Computed properties of Nb2Fe7 (Fmmm)

Nb2Fe7 was built from Hf2Fe7 (C2/m; itself a constructed crystal) by replacing Hf by Nb.

PBEsol: plane-wave DFT (Quantum ESPRESSO), gave the structure
PET-OMat-S: machine-learned potential, relaxed for itself
r2SCAN: meta-GGA DFT (VASP), at the PBEsol geometry
OFR2: meta-GGA DFT (VASP), at the PBEsol geometry

Computing times, on virtual CPUs of a shared AMD EPYC server
Method | k-points | One run
PBEsol (Quantum ESPRESSO) | 8×8×5 | 4 min on 16 CPUs
r2SCAN (VASP) | 8×8×5 | not given
OFR2 (VASP) | 8×8×5 | not given
PET-OMat-S | n/a | under 1 s on 1 CPU
PBEsol+DMFT (w2dynamics) | 8×8×8 | not given
One run is the wall time to compute the 9-atom cell from scratch, at fixed geometry with those k-points, plus any analysis of its bands, orbitals and charges, which differs between methods. DMFT's k-points and times are for primitive cells, which can have fewer atoms, and one run covers its bands and all the iterations of its loop.

OFR2 is an orbital-free form of r2SCAN, made for metals, which takes the density's Laplacian in place of the kinetic energy density. The density of states is a broadened average over interpolated bands, and can be 20% or more from the value at the Fermi level itself. The spins were started parallel, and another order may lie lower.

data_Nb2Fe7
_symmetry_space_group_name_H-M 'Fmmm'
_symmetry_Int_Tables_number 69
_cell_length_a 4.535
_cell_length_b 8.25
_cell_length_c 11.689
_cell_angle_alpha 90
_cell_angle_beta 90
_cell_angle_gamma 90
loop_
_atom_site_label
_atom_site_fract_x
_atom_site_fract_y
_atom_site_fract_z
Fe1 0 0 0
Fe2 0.25 0.25 0
Fe3 0 0.1632 0.1737
Nb1 0 0 0.3663

Property | Method and value
Formation energy (eV/atom) | PBEsol gives −0.110, PET-OMat-S gives −0.069
Spin moment per atom (μB) | PBEsol gives 1.30, r2SCAN gives 1.54, OFR2 gives 1.37
Volume per atom (Å³) | PBEsol gives 12.15, PET-OMat-S gives 12.66
Bulk modulus (GPa) | PET-OMat-S gives 153
Density of states at E_F (states/eV per atom) | PBEsol gives 1.01, r2SCAN gives 0.62, OFR2 gives 0.80

It has no band gap in PBEsol, and the states at the Fermi level are mainly Fe d. In GPAW, PBEsol gives a density of states at E_F of 1.10 states/eV per atom. Dynamical mean-field theory (PBEsol+DMFT in w2dynamics; U = 6.6 eV and J = 0.82 eV on Fe d; U = 3 eV and J = 0.48 eV on Nb d) describes the paramagnet at 600 K. Such results depend on U and J. The paramagnet is a metal whose quasiparticles are damped, so its mass enhancement is rough. It has a mass enhancement of 2.2 and unscreened d moments of up to 1.1 μB.

At 0 K, PET-OMat-S finds no imaginary vibration in a supercell of 72 atoms.